Relaxed structures: amorphous SiO2/HfO2 with an oxide layer of 75% In and 25% Sc

Each slab has the added oxide between SiO2 below and HfO2 above. Learned potentials melted, quenched and relaxed it. DFT then relaxed only its middle, for up to 12 steps.

A slab (Hf24In6O108Sc2Si24), relaxed in r2SCAN:
164
Lattice="10.5 0 0 0 10.5 0 0 0 29" pbc="T T F"
O 0.8 4.905 5.281
O 2.121 7.28 5.265
O 0.813 2.128 5.627
O 10.127 7.461 5.636
O 3.674 9.359 5.571
O 4.831 1.484 5.675
O 3.021 3.514 5.742
Si 0.868 6.426 5.849
O 6.137 9.443 5.906
Si 1.425 3.586 6.03
O 0.05 10.174 6.04
Si 4.831 10.38 6.149
Si 3.241 7.932 6.237
Si 4.372 2.923 6.431
O 5.405 4.219 6.415
O 4.287 6.705 6.422
Si 9.913 8.779 6.59
O 6.742 6.724 6.658
Si 0.687 0.964 6.777
O 8.355 8.876 6.82
Si 6.857 8.357 6.902
Si 5.452 5.758 7.028
O 2.126 0.716 7.519
O 1.055 6.288 7.468
O 1.073 3.748 7.605
O 4.603 10.493 7.741
O 2.691 8.242 7.755
O 10.264 1.556 8
O 4.023 2.496 7.974
O 0.096 8.623 8.052
Si 3.498 0.993 8.372
Si 1.317 7.613 8.358
O 6.269 8.581 8.388
O 5.309 5.519 8.635
Si 0.381 2.865 8.759
O 9.765 3.795 9.427
O 1.377 7.1 9.84
Si 6.342 9.396 9.807
O 6.121 0.524 9.866
Si 5.945 4.737 9.902
O 7.558 4.847 9.918
O 3.319 0.87 9.974
O 1.306 2.423 9.984
O 5.577 3.16 10.056
Si 8.626 3.806 10.542
O 7.802 9.205 10.505
O 7.934 2.287 10.657
O 5.195 8.696 10.713
Si 6.311 1.875 10.758
Si 2.299 1.665 10.995
O 5.471 5.54 11.2
Si 1.94 6.8 11.286
O 2.722 5.4 11.424
O 2.773 8.143 11.654
O 3.035 2.819 11.869
O 1.553 0.672 12.002
Si 4.313 8.508 12.036
O 9.08 4.008 12.085
Si 8.206 9.252 12.08
O 0.658 6.622 12.243
O 9.777 8.863 12.233
O 5.993 1.765 12.333
Si 2.784 4.242 12.589
O 7.995 0.189 12.807
Si 5.3 5.742 12.765
O 7.283 8.183 12.848
O 4.723 7.228 12.945
O 4.266 9.863 12.93
In 8.546 2.175 12.958
Si 10.48 7.758 13.155
O 4.252 4.579 13.336
O 1.647 4.331 13.671
O 6.575 5.423 13.71
In 2.263 10.286 13.654
Sc 5.964 0.369 14.011
O 9.455 6.87 14.047
O 1.144 8.453 14.052
In 10.348 4.929 14.404
O 9.928 2.765 14.49
Hf 7.402 7.237 14.622
O 7.28 2.129 14.748
In 5.629 3.549 14.809
O 4.663 1.704 14.917
O 7.359 9.399 15.19
O 5.596 7.22 15.448
O 4.509 9.691 15.538
O 1.773 10.459 15.63
O 8.51 4.748 15.666
Hf 8.758 2.689 16.103
O 0.854 6.205 16.117
In 1.482 8.27 16.154
Si 4.914 8.349 16.319
O 5.274 4.617 16.473
In 3.714 0.847 16.603
O 8.122 7.224 16.568
O 3.627 7.529 17.032
Sc 8.048 9.152 16.968
O 9.532 1.268 17.375
O 2.155 1.948 17.443
O 10.236 9.056 17.4
O 7.263 3.225 17.473
O 5.962 8.868 17.502
O 9.863 3.871 17.618
Hf 8.027 5.33 17.612
O 2.684 4.556 17.801
O 2.593 9.764 17.805
Hf 0.863 0.427 17.915
Hf 4.45 5.546 17.925
Hf 0.804 5.357 17.958
O 6.412 6.197 18.448
O 4.57 1.814 18.54
O 9.507 6.26 18.634
O 1.365 7.111 18.822
Hf 2.714 2.967 19.113
Hf 6.292 2.701 19.181
Hf 9.997 8.096 19.237
Hf 2.893 8.427 19.246
Hf 9.463 2.637 19.289
Hf 6.053 8.019 19.333
O 8.053 8.783 19.266
O 0.788 1.674 19.472
O 4.281 6.955 19.466
O 7.835 1.513 19.567
O 4.57 4.155 19.574
O 1.047 4.237 19.715
O 8.006 4.197 19.671
O 0.957 9.519 19.72
O 4.599 9.459 19.771
O 2.761 3.056 21.334
O 6.258 3.058 21.336
O 9.76 3.053 21.338
O 2.76 8.305 21.35
O 9.759 8.302 21.349
O 6.259 8.306 21.35
O 2.761 0.331 21.537
O 6.263 0.331 21.54
O 9.761 0.325 21.542
O 2.76 5.583 21.535
O 6.266 5.583 21.54
O 9.763 5.581 21.535
Hf 1.011 4.468 21.82
Hf 4.512 4.471 21.82
Hf 8.013 4.468 21.823
Hf 1.012 9.716 21.833
Hf 4.511 9.718 21.833
Hf 8.01 9.716 21.835
Hf 2.762 1.807 22.919
Hf 6.262 1.806 22.92
Hf 9.762 1.802 22.922
Hf 2.762 7.049 22.929
Hf 9.763 7.049 22.929
Hf 6.263 7.052 22.931
O 1.014 3.097 23.291
O 4.508 3.099 23.291
O 8.007 3.095 23.293
O 4.511 5.904 23.349
O 1.012 8.344 23.305
O 4.51 8.344 23.305
O 8.007 8.343 23.307
O 1.012 0.658 23.352
O 4.512 0.66 23.35
O 8.012 0.657 23.355
O 1.011 5.903 23.351
O 8.017 5.902 23.354

A slab (Hf24In6O108Sc2Si24), relaxed in r2SCAN:
164
Lattice="10.5 0 0 0 10.5 0 0 0 29" pbc="T T F"
O 8.537 1.519 5.306
O 7.627 9.33 5.343
O 7.318 6.586 5.409
O 9.685 7.836 5.539
O 0.241 3.421 5.649
O 8.149 4.062 5.581
O 1.026 5.926 5.813
Si 7.677 0.293 6.037
Si 9.214 2.897 5.966
O 5.529 4.662 5.953
Si 8.112 7.9 5.973
Si 7.079 5.138 6.143
O 2.837 4.144 6.201
Si 0.442 7.311 6.391
O 6.146 0.677 6.471
Si 1.261 4.443 6.45
O 1.574 8.473 6.657
Si 4.309 4.074 6.879
O 4.557 2.524 7.191
O 8.451 0.153 7.455
O 9.367 2.627 7.563
O 7.882 7.853 7.594
O 7.405 5.312 7.735
Si 5.653 1.527 7.79
O 10.353 6.924 7.842
O 3.285 7.091 7.955
Si 2.449 8.462 8.041
O 0.984 4.418 8.07
Si 8.473 1.536 8.323
O 4.376 4.827 8.314
O 7.002 2.208 8.393
O 3.362 9.729 8.389
Si 7.291 6.694 8.583
O 5.745 7.101 8.731
Si 4.351 6.326 8.889
O 5.167 0.769 9.111
O 1.484 8.376 9.319
Si 0.239 7.372 9.433
Si 3.796 0.137 9.608
Si 0.419 4.456 9.555
O 9.048 1.163 9.767
O 2.697 1.275 9.896
O 9.338 4.236 9.876
O 7.877 6.406 10.036
O 0.691 5.963 10.118
O 1.122 3.31 10.444
O 3.944 6.251 10.457
O 9.844 8.201 10.517
Si 8.377 5.127 10.912
O 4.058 9.681 10.851
Si 2.397 2.446 10.954
O 7.294 3.952 11.286
In 8.84 2.193 11.428
O 3.554 3.422 11.399
Si 9.897 8.963 11.958
Si 3.769 6.208 12.065
O 0.602 10.091 12.062
O 9.104 5.684 12.192
O 8.46 9.699 12.159
O 2.013 1.751 12.414
Si 4.35 9.269 12.362
O 2.343 5.587 12.583
O 4.116 7.703 12.585
O 7.323 1.469 12.764
O 9.877 3.114 12.808
O 5.819 9.745 12.783
Sc 0.184 4.826 13.04
O 4.786 5.269 12.991
Si 1.657 0.304 13.091
In 6.414 3.562 13.075
Si 7.29 10.374 13.085
O 10.205 7.934 13.166
O 3.137 9.952 13.24
Hf 3.206 3.786 13.434
O 4.712 2.45 13.627
O 1.469 3.77 14.389
O 1.338 0.311 14.636
O 7.642 10.032 14.634
Si 10.48 7.546 14.718
O 0.159 5.913 14.84
O 6.425 4.161 15.048
O 6.639 7.594 15.152
O 1.313 8.175 15.279
In 5.333 6.027 15.37
O 3.661 4.408 15.539
Hf 2.797 9.528 15.484
In 5.049 2.544 15.646
O 9.175 8.001 15.596
Si 7.651 8.713 15.609
O 3.95 7.826 15.809
O 4.057 0.665 15.937
Hf 1.451 4.797 16.15
O 7.691 9.303 17.149
O 0.528 3.393 17.263
O 2.667 5.816 17.54
O 2.596 9.575 17.483
O 5.45 2.466 17.646
O 0.14 5.917 17.562
O 8.052 5.87 17.628
O 5.266 5.994 17.576
O 8.342 2.469 17.655
O 10.382 9.464 17.735
O 2.92 2.534 17.753
In 9.157 0.585 17.867
In 9.264 7.645 17.893
Hf 3.981 7.692 17.881
O 5.081 9.434 17.872
Hf 3.957 0.739 18.043
Hf 9.216 4.277 18.047
Sc 3.978 4.24 18.161
Hf 6.743 2.421 19.218
Hf 1.437 2.565 19.179
Hf 1.383 6.017 19.242
Hf 6.64 5.956 19.172
Hf 6.563 9.382 19.2
Hf 1.292 9.51 19.183
O 7.676 0.567 19.314
O 2.498 7.766 19.267
O 2.478 0.701 19.438
O 7.717 7.752 19.363
O 0.015 0.93 19.519
O 7.769 4.188 19.485
O 2.5 4.288 19.572
O 5.206 7.604 19.626
O 5.224 0.831 19.66
O 5.289 4.244 19.651
O 10.453 4.231 19.663
O 0.032 7.681 19.674
O 1.136 2.482 21.321
O 6.383 2.487 21.3
O 1.134 5.987 21.324
O 6.381 5.991 21.303
O 1.135 9.489 21.323
O 6.381 9.498 21.299
O 3.854 2.49 21.505
O 9.108 2.484 21.509
O 3.852 5.991 21.501
O 9.109 5.988 21.511
O 3.852 9.491 21.502
O 9.108 9.487 21.506
Hf 4.971 0.741 21.783
Hf 10.226 0.736 21.803
Hf 4.97 4.241 21.784
Hf 10.223 4.236 21.806
Hf 4.969 7.742 21.782
Hf 10.224 7.739 21.805
Hf 2.39 2.487 22.903
Hf 7.631 2.485 22.889
Hf 2.39 5.988 22.904
Hf 7.631 5.989 22.89
Hf 2.39 9.488 22.904
Hf 7.632 9.489 22.888
O 1.095 0.74 23.28
O 3.539 0.737 23.321
O 6.339 0.745 23.26
O 8.781 0.735 23.322
O 1.093 4.238 23.28
O 3.538 4.24 23.318
O 6.338 4.242 23.257
O 8.777 4.235 23.321
O 1.095 7.74 23.28
O 3.539 7.738 23.32
O 6.339 7.747 23.253
O 8.779 7.739 23.323

A slab (Hf24In6O108Sc2Si24), relaxed in r2SCAN:
164
Lattice="10.5 0 0 0 10.5 0 0 0 29" pbc="T T F"
O 0.289 7.352 5.358
O 8.168 8.371 5.356
O 7.539 0.433 5.516
O 5.524 9.154 5.488
O 8.546 5.795 5.566
O 2.95 8.216 5.563
O 7.878 3.098 5.892
Si 9.219 7.242 5.891
Si 7.068 9.426 5.958
O 3.415 0.221 6.218
Si 4.06 9.236 6.217
O 9.895 1.526 6.285
O 10.325 4.081 6.263
Si 1.636 7.568 6.284
Si 8.265 1.59 6.393
O 1.94 2.366 6.411
Si 8.732 4.411 6.384
Si 0.412 2.685 6.828
O 2.099 6.208 7.057
Si 2.875 1.327 7.262
O 9.375 7.399 7.508
O 1.203 8.597 7.474
O 7.112 9.356 7.59
O 4.313 8.902 7.768
O 4.19 2.051 7.908
O 8.316 4.594 7.928
O 7.849 1.303 7.972
O 9.588 9.929 8.222
Si 10.303 8.498 8.271
O 1.874 0.763 8.452
O 0.317 2.795 8.457
O 5.764 4.244 8.457
O 3.12 4.274 8.482
Si 2.657 5.803 8.532
Si 8.041 10.284 8.557
Si 4.426 3.384 8.81
O 3.954 6.67 8.987
Si 7.217 4.575 9.108
Si 3.977 8.268 9.243
Si 1.022 1.732 9.443
O 1.58 5.976 9.739
O 10.481 8.042 9.828
O 7.326 5.962 9.897
O 2.479 8.522 9.881
O 7.481 10.118 10.047
O 7.486 3.327 10.134
O 5.188 8.704 10.233
O 2.001 2.538 10.445
O 4.529 3.026 10.396
O 10.497 1.046 10.455
Si 1.416 7.381 10.635
In 8.809 6.796 10.977
Si 6.508 9.236 11.038
Si 3.295 2.696 11.372
O 9.366 4.45 11.543
Si 8.179 3.346 11.569
O 7.453 8.15 11.743
O 0.234 6.685 11.761
O 2.53 7.234 11.927
Si 10.119 1.215 12.041
O 8.625 1.867 12.017
O 3.677 1.371 12.222
In 0.765 4.626 12.224
O 5.869 10.265 12.174
O 2.861 4.011 12.263
O 10.286 10.199 12.568
O 7.137 3.896 12.709
Si 4.518 0.17 12.937
O 0.543 2.304 12.902
O 3.578 9.38 13.169
Si 2.907 7.919 13.311
O 3.921 6.83 14.052
O 5.127 3.433 14.22
Si 6.589 4.174 14.152
In 3.246 4.678 14.198
O 1.24 5.108 14.263
O 1.596 8.053 14.29
O 4.876 0.783 14.434
O 6.408 5.756 14.545
In 10.217 9.715 14.482
O 9.227 1.083 14.785
O 9.35 6.217 14.829
Sc 0.795 2.021 14.961
O 2.872 2.594 14.992
Si 4.431 2.169 15.121
O 7.543 3.799 15.435
Hf 0.67 6.689 15.439
O 1.065 0.215 15.788
Hf 5.073 6.84 15.776
O 3.886 5.22 16.144
Hf 7.978 5.837 16.072
O 10.198 8.459 16.124
In 8.45 2.099 16.328
O 4.275 8.505 16.292
O 10.338 3.052 16.398
O 7.162 7.714 16.41
O 5.038 2.403 16.604
O 1.482 6.077 17.188
O 5.967 5.578 17.438
O 9.243 0.241 17.569
O 9.202 5.517 17.602
Hf 0.665 9.736 17.573
O 2.528 0.448 17.807
Hf 4.389 3.994 17.753
Hf 7.847 9.116 17.803
O 6.016 10.158 17.821
In 0.574 4.28 17.874
O 2.518 3.425 18
Hf 3.925 9.387 18.019
O 2.067 8.445 18.266
O 7.679 2.245 18.355
O 9.695 8.383 18.57
Sc 2.424 6.663 19.093
O 4.373 7.746 19.073
Hf 6.024 1.165 19.177
Hf 2.475 1.756 19.248
O 4.516 2.537 19.223
O 7.368 7.807 19.189
Hf 9.413 1.372 19.311
O 0.458 2.655 19.274
Hf 5.904 6.435 19.294
Hf 9.228 6.599 19.31
O 4.145 5.239 19.527
O 0.571 0.129 19.596
O 4.21 0.089 19.743
O 0.596 5.634 19.677
O 7.727 0.062 19.773
O 7.624 5.341 19.801
O 2.398 1.27 21.367
O 5.895 1.267 21.366
O 9.398 1.265 21.366
O 2.391 6.519 21.361
O 5.898 6.516 21.363
O 9.4 6.516 21.363
O 2.396 3.992 21.557
O 5.898 3.991 21.557
O 9.398 3.987 21.553
O 2.398 9.244 21.558
O 5.897 9.24 21.555
O 9.398 9.24 21.554
Hf 0.646 5.11 21.845
Hf 4.147 5.108 21.845
Hf 7.649 5.107 21.846
Hf 0.648 10.36 21.849
Hf 4.148 10.361 21.849
Hf 7.648 10.358 21.848
Hf 2.397 2.525 22.95
Hf 5.897 2.523 22.948
Hf 9.397 2.523 22.948
Hf 2.396 7.773 22.946
Hf 5.897 7.773 22.945
Hf 9.398 7.772 22.946
O 0.647 1.232 23.321
O 4.148 1.233 23.322
O 7.647 1.232 23.317
O 0.647 6.481 23.319
O 4.143 6.483 23.313
O 7.649 6.481 23.316
O 0.645 3.674 23.375
O 4.146 3.675 23.375
O 7.649 3.674 23.376
O 0.646 8.924 23.375
O 4.148 8.923 23.375
O 7.646 8.922 23.374

A slab (Hf24In6O108Sc2Si24), relaxed in r2SCAN:
164
Lattice="10.5 0 0 0 10.5 0 0 0 29" pbc="T T F"
O 8.62 4.161 5.232
O 5.714 4.137 5.425
O 0.747 5.16 5.39
O 2.702 7.331 5.518
O 5.277 7.773 5.704
O 7.341 6.293 5.841
O 3.892 2.138 5.852
Si 7.195 4.681 5.902
O 3.81 9.864 6.029
Si 10.064 4.243 6.052
O 3.202 4.806 6.141
Si 2.022 5.938 6.107
Si 4.367 3.67 6.275
Si 3.845 8.242 6.272
O 0.061 2.708 6.401
O 7.486 8.92 6.49
Si 6.628 7.547 6.558
O 9.301 0.423 6.67
Si 3.911 0.792 6.81
Si 8.727 9.537 7.321
O 7.202 4.192 7.44
O 9.757 8.275 7.404
Si 9.943 1.676 7.525
O 9.688 4.899 7.503
O 1.394 6.51 7.49
O 2.667 0.768 7.821
O 5.21 1.019 7.806
O 4.679 3.568 7.864
O 3.847 7.892 7.876
O 6.277 7.185 8.125
Si 0.535 7.675 8.21
Si 8.517 4.153 8.36
O 8.979 2.593 8.477
O 1.433 8.998 8.454
O 0.371 0.977 8.657
Si 5.148 2.332 8.793
O 8.257 10.079 8.772
Si 1.675 0.043 8.858
Si 4.896 7.31 8.983
O 6.685 2.096 9.358
O 8.272 4.967 9.708
O 4.551 5.886 9.672
O 0.05 7.156 9.667
Si 7.227 0.542 9.762
O 4.173 2.254 10.073
O 2.788 10.338 10.13
O 5.753 10.394 10.134
O 4.598 8.265 10.234
Si 4.303 9.81 10.601
O 8.152 0.704 11.049
Si 7.873 5.335 11.243
Si 4.941 5.729 11.247
Si 0.037 6.641 11.188
O 0.831 5.24 11.299
O 6.496 6.203 11.397
Si 4.326 2.704 11.634
O 4.921 4.184 11.601
O 9.022 6.398 11.767
O 7.793 3.971 12.04
O 2.827 2.709 12.234
O 0.674 7.812 12.16
O 4.261 9.816 12.229
Sc 8.453 2.163 12.268
O 3.935 6.41 12.321
O 5.394 1.856 12.486
Hf 1.224 3.787 12.575
O 10.276 2.577 12.873
Si 0.762 8.658 13.53
O 1.977 9.74 13.499
Si 3.593 9.655 13.661
O 1.798 4.934 14.04
O 7.95 1.38 14.135
Hf 3.269 6.19 14.146
O 9.883 9.124 14.175
In 5.837 1.544 14.411
O 4.074 8.241 14.447
O 8.942 4.682 14.514
O 1.414 7.59 14.635
O 4.254 0.194 14.745
O 4.537 4.871 14.898
In 8.412 6.543 14.955
O 7.453 8.337 15.313
Sc 8.652 10.233 15.305
In 8.762 2.936 15.46
O 6.393 3.131 15.694
In 5.47 9.057 15.841
O 10.004 1.234 15.897
Si 5.624 4.51 15.981
O 6.681 0.251 16.06
O 6.686 5.757 16.119
O 10.229 6.408 16.237
Si 1.219 7.072 16.162
O 2.744 6.461 16.265
O 8.484 2.332 17.649
O 5.076 4.613 17.598
O 1.077 7.83 17.6
O 4.467 9.821 17.633
O 1.646 2.351 17.741
O 8.838 10.113 17.683
Hf 10.371 1.117 17.854
O 4.924 1.965 17.917
O 8.589 4.911 17.947
O 1.494 10.324 17.888
In 6.822 1.011 17.976
Hf 6.844 6.027 18.125
Hf 3.163 1.035 18.203
O 1.388 5.191 18.179
In 3.36 6.134 18.197
O 5.321 7.327 18.268
Hf 10.134 6.254 18.373
O 8.204 7.425 18.373
Hf 4.997 3.399 19.436
Hf 8.531 3.498 19.409
Hf 1.503 3.607 19.398
Hf 1.431 8.929 19.363
Hf 4.777 8.911 19.384
Hf 8.671 9.079 19.398
O 10.27 2.451 19.473
O 3.079 7.746 19.507
O 3.21 2.388 19.734
O 6.794 2.392 19.672
O 10.287 7.748 19.748
O 6.71 9.894 19.659
O 6.651 4.971 19.832
O 3.406 4.868 19.851
O 3.227 10.261 19.876
O 10.27 10.3 19.87
O 10.155 4.929 19.96
O 1.484 3.794 21.537
O 4.983 3.8 21.534
O 8.491 3.794 21.536
O 1.488 9.044 21.544
O 4.986 9.048 21.542
O 8.495 9.043 21.545
O 1.483 1.072 21.739
O 4.985 1.074 21.734
O 8.488 1.07 21.738
O 1.486 6.322 21.737
O 4.987 6.326 21.729
O 8.488 6.323 21.734
Hf 3.237 5.212 22.018
Hf 6.736 5.213 22.017
Hf 10.237 5.209 22.022
Hf 3.233 10.46 22.027
Hf 6.735 10.461 22.026
Hf 10.237 10.458 22.03
Hf 1.484 2.549 23.124
Hf 4.984 2.55 23.118
Hf 8.485 2.547 23.122
Hf 1.487 7.795 23.129
Hf 4.988 7.796 23.124
Hf 8.49 7.794 23.128
O 3.235 1.404 23.549
O 6.733 1.403 23.547
O 3.234 3.844 23.493
O 6.733 3.843 23.488
O 10.235 3.843 23.498
O 3.24 6.649 23.546
O 6.737 6.65 23.545
O 10.236 6.648 23.55
O 3.235 9.092 23.5
O 6.738 9.092 23.498
O 10.24 9.09 23.507
O 10.233 1.401 23.552

A slab (Hf24In6O108Sc2Si24), relaxed in r2SCAN:
164
Lattice="10.5 0 0 0 10.5 0 0 0 29" pbc="T T F"
O 6.755 5.609 5.312
O 3.919 6.022 5.303
O 9.316 6.219 5.32
O 10.026 8.776 5.319
O 8.464 3.611 5.487
O 1.366 6.71 5.485
O 8.96 0.891 5.702
Si 8.218 5.173 5.886
Si 10.4 7.28 5.887
O 2.693 2.35 6
Si 5.292 5.45 5.986
O 5.055 3.831 6.054
O 0.951 0.298 6.167
Si 9.948 10.167 6.169
Si 2.692 6.386 6.337
Si 8.991 2.382 6.406
O 4.995 1.237 6.694
Si 4.161 2.634 6.671
O 0.071 2.704 6.678
Si 1.38 1.749 6.765
O 3.12 7.67 7.231
O 5.299 9.043 7.305
O 2.547 5.173 7.43
O 5.401 6.365 7.353
O 8.339 5.241 7.505
O 10.437 7.407 7.518
O 9.418 9.768 7.668
Si 5.199 0.071 7.82
O 8.08 2.36 7.76
Si 4.609 7.704 7.888
O 3.86 3.095 8.193
O 1.715 1.569 8.328
O 6.625 0.3 8.528
Si 9.597 8.398 8.517
O 3.906 0.121 8.798
Si 3.162 4.442 8.758
O 8.208 7.57 8.787
Si 8.342 5.941 8.946
Si 7.514 1.537 9.007
Si 2.741 1.026 9.481
O 4.453 7.716 9.518
O 4.354 5.168 9.557
O 7.091 5.289 9.715
O 8.783 1.108 9.886
O 1.975 4.301 9.857
O 9.658 5.683 9.882
O 10.315 8.611 9.942
O 6.503 2.363 9.967
O 1.811 0.031 10.355
Si 4.33 6.457 10.547
O 3.291 2.036 10.628
Si 6.773 5.284 11.3
Si 2.092 4.815 11.405
O 2.929 6.248 11.381
Si 8.905 0.835 11.476
Si 9.721 5.772 11.512
O 5.647 6.441 11.504
Si 6.381 2.373 11.581
Si 10.026 8.73 11.553
O 8.758 9.734 11.69
Si 1.236 0.32 11.819
O 10.422 1.278 11.846
O 6.202 3.93 11.934
O 0.567 4.982 11.969
O 8.22 5.401 12.023
O 9.853 7.256 12.14
O 7.722 1.679 12.201
O 5.093 1.681 12.277
Si 3.507 2.22 12.302
O 0.81 9.352 12.338
O 2.88 3.761 12.375
O 2.356 1.054 12.764
O 3.809 2.373 14.147
O 5.077 5.356 14.147
O 9.018 9.176 14.314
O 8.971 5.245 14.46
O 9.672 1.736 14.655
O 3.952 9.377 14.686
In 6.926 4.954 14.769
In 2.102 1.336 14.916
In 9.178 7.322 15.021
Sc 5.503 1.478 15.076
In 3.482 4.499 15.077
O 6.808 10.464 15.118
Sc 2.321 8.305 15.152
O 6.725 2.971 15.321
In 9.983 3.655 15.252
In 5.747 8.691 15.298
O 1.54 3.279 15.354
O 2.704 6.376 15.423
O 1.24 10.077 15.407
Hf 8.861 0.177 15.589
O 7.108 7.082 15.584
O 0.438 7.253 15.933
O 5.18 1.655 17.016
O 2.598 1.282 17.1
O 0.087 4.591 17.139
O 7.868 4.776 17.109
O 9.62 9.384 17.071
O 7.978 1.381 17.158
O 2.721 4.57 17.246
O 5.346 4.769 17.204
O 5.288 8.044 17.245
O 2.361 8.359 17.238
Hf 1.572 6.333 17.332
O 0.092 1.407 17.359
Hf 6.754 2.994 17.515
Hf 1.296 10.152 17.535
Hf 6.527 6.415 17.586
Hf 1.489 2.97 17.714
O 8.202 6.794 18.631
Hf 9.321 4.887 18.739
Hf 4.156 1.208 18.767
Hf 9.158 1.313 18.844
Hf 4.073 4.719 18.838
O 3.031 6.52 18.842
Hf 3.995 8.41 18.801
Hf 9.138 8.622 18.897
O 2.828 10.108 18.932
O 8.182 3.128 19.02
O 0.255 6.468 19.049
O 2.948 2.939 19.113
O 5.501 3.019 19.216
O 8.076 10.138 19.25
O 0.2 3.156 19.279
O 5.508 6.433 19.299
O 0.208 10.008 19.282
O 5.285 10.052 19.257
O 4.312 1.303 20.914
O 9.562 1.308 20.912
O 4.316 4.804 20.915
O 9.565 4.809 20.913
O 4.317 8.309 20.917
O 9.569 8.302 20.915
O 1.587 1.303 21.108
O 6.836 1.304 21.111
O 1.59 4.804 21.11
O 6.84 4.805 21.109
O 1.595 8.303 21.108
O 6.843 8.302 21.11
Hf 0.473 3.054 21.395
Hf 5.722 3.055 21.398
Hf 0.475 6.554 21.399
Hf 5.726 6.553 21.399
Hf 0.475 10.052 21.395
Hf 5.723 10.052 21.399
Hf 3.058 1.302 22.497
Hf 8.307 1.304 22.496
Hf 3.058 4.801 22.498
Hf 8.31 4.804 22.498
Hf 3.061 8.302 22.5
Hf 8.312 8.303 22.499
O 1.909 3.051 22.924
O 4.349 3.053 22.867
O 7.159 3.055 22.926
O 9.6 3.056 22.864
O 1.911 6.554 22.928
O 4.353 6.551 22.868
O 7.163 6.553 22.927
O 9.603 6.553 22.87
O 1.91 10.052 22.924
O 4.353 10.055 22.872
O 7.161 10.052 22.925
O 9.602 10.056 22.863

A slab (Hf24In6O108Sc2Si24), relaxed in r2SCAN:
164
Lattice="10.5 0 0 0 10.5 0 0 0 29" pbc="T T F"
O 10.09 9.16 5.207
O 9.346 1.275 5.291
O 10.116 6.56 5.276
O 9.196 4.045 5.422
O 2.081 8.043 5.516
Si 0.441 7.893 5.788
O 7.469 5.895 5.957
Si 9.2 10.285 5.982
Si 9.087 5.543 6.067
O 4.703 9.292 6.106
O 7.614 9.796 6.079
Si 9.341 2.633 6.211
O 5.853 1.203 6.273
O 4.55 5.86 6.263
Si 3.198 8.731 6.588
Si 6.062 10.117 6.618
O 5.995 3.833 6.734
Si 6.083 5.442 6.73
O 0.166 2.857 7.114
Si 6.465 2.39 7.216
O 8.076 2.392 7.191
O 2.293 9.936 7.182
O 0.282 7.858 7.429
O 10.027 10.475 7.388
O 1.754 5.787 7.531
Si 3.392 6.002 7.464
O 9.614 5.577 7.644
O 3.493 7.612 7.741
Si 1.002 10.329 8.082
O 6.267 6.156 8.173
Si 0.398 6.431 8.24
O 6.15 9.936 8.235
O 3.85 4.76 8.434
O 1.461 1.271 8.663
O 6.029 2.026 8.734
Si 0.568 2.601 8.656
O 1.561 3.705 9.267
Si 6.429 0.588 9.387
O 0.932 9.372 9.388
O 9.764 2.572 9.596
Si 2.99 4.266 9.729
O 0.237 6.285 9.813
Si 6.356 6.481 9.758
O 7.965 0.679 9.915
O 5.406 7.69 10.251
O 7.813 6.892 10.406
O 5.946 5.082 10.474
O 2.662 5.659 10.489
O 3.322 9.042 10.518
Si 8.697 1.961 10.648
O 5.502 0.428 10.685
O 3.668 3.255 10.799
Si 1.746 9.251 10.776
O 7.543 3.053 10.973
Si 1.304 6.308 11.018
Si 4.379 8.177 11.418
O 1.382 7.825 11.465
Si 6.71 4.246 11.63
O 1.31 10.361 11.811
O 9.403 1.571 12.022
Si 8.023 6.803 12.032
Si 5.307 0.317 12.274
O 4.003 6.918 12.308
Si 4.076 3.043 12.361
O 7.679 5.259 12.447
O 0.98 5.52 12.441
O 9.556 7.178 12.431
O 5.538 3.699 12.621
O 4.795 9.305 12.559
O 4.197 1.452 12.727
O 7.089 7.801 12.876
Sc 10.316 0.204 12.991
O 6.615 0.409 13.206
O 2.978 3.697 13.4
Si 0.1 6.503 13.481
In 3.055 5.884 13.697
O 9.169 9.51 14.111
O 1.38 7.326 14.161
Hf 7.294 9.283 14.182
O 1.137 0.524 14.516
O 9.807 5.706 14.59
Sc 1.805 2.376 14.755
O 4.33 5.939 15.274
In 1.45 9.149 15.334
O 0.49 3.089 15.916
O 7.252 7.739 15.878
O 6.505 10.124 15.937
O 3.323 2.118 15.987
In 4.72 0.622 16.144
O 3.392 9.371 16.06
In 9.097 6.63 16.228
Hf 5.842 6.241 16.395
O 7.388 5.015 16.608
O 0.04 8.249 16.552
O 8.449 2.218 17.542
O 5.446 2.171 17.653
In 3.575 3.354 17.685
Hf 10.349 3.567 17.703
O 10.124 5.629 17.711
Hf 6.966 9.127 17.734
O 5.072 4.872 17.863
O 8.71 10.163 17.947
O 1.814 4.326 18.046
O 5.607 7.481 18.044
O 5.124 10.121 18.047
Hf 7.009 3.536 18.059
In 3.407 8.928 18.135
O 1.517 9.913 18.117
O 8.374 7.636 18.382
Hf 10.223 8.848 18.447
O 8.698 4.064 18.951
O 3.176 7.144 19.031
O 0.165 2.031 19.055
O 3.33 1.962 19.238
Hf 8.675 1.148 19.348
Hf 5.238 1.01 19.537
Hf 1.653 5.815 19.464
Hf 8.928 5.957 19.503
Hf 4.975 6.096 19.529
Hf 1.698 0.811 19.587
O 0.211 7.325 19.621
O 6.904 2.221 19.752
O 6.851 5.339 19.847
O 6.934 10.128 19.821
O 10.334 10.207 20.044
O 0.076 4.782 20.131
O 3.475 4.863 20.06
O 3.462 10.08 20.05
O 1.698 0.819 21.655
O 5.209 0.814 21.66
O 8.709 0.819 21.657
O 1.693 6.067 21.652
O 5.208 6.064 21.654
O 8.697 6.069 21.655
O 1.698 3.543 21.846
O 5.201 3.538 21.844
O 8.699 3.542 21.848
O 1.704 8.794 21.842
O 5.206 8.791 21.847
O 8.704 8.792 21.852
Hf 3.45 4.657 22.133
Hf 6.95 4.661 22.138
Hf 10.447 4.662 22.136
Hf 3.454 9.91 22.139
Hf 6.957 9.909 22.141
Hf 10.454 9.914 22.139
Hf 1.699 2.077 23.237
Hf 5.202 2.076 23.238
Hf 8.701 2.076 23.238
Hf 1.7 7.327 23.232
Hf 5.203 7.323 23.236
Hf 8.703 7.324 23.24
O 3.451 0.785 23.606
O 6.958 0.786 23.61
O 10.454 0.785 23.613
O 3.451 6.034 23.598
O 6.952 6.034 23.611
O 10.448 6.035 23.608
O 3.45 3.226 23.663
O 6.947 3.227 23.667
O 10.449 3.228 23.665
O 3.451 8.474 23.664
O 6.951 8.476 23.669
O 10.457 8.477 23.665
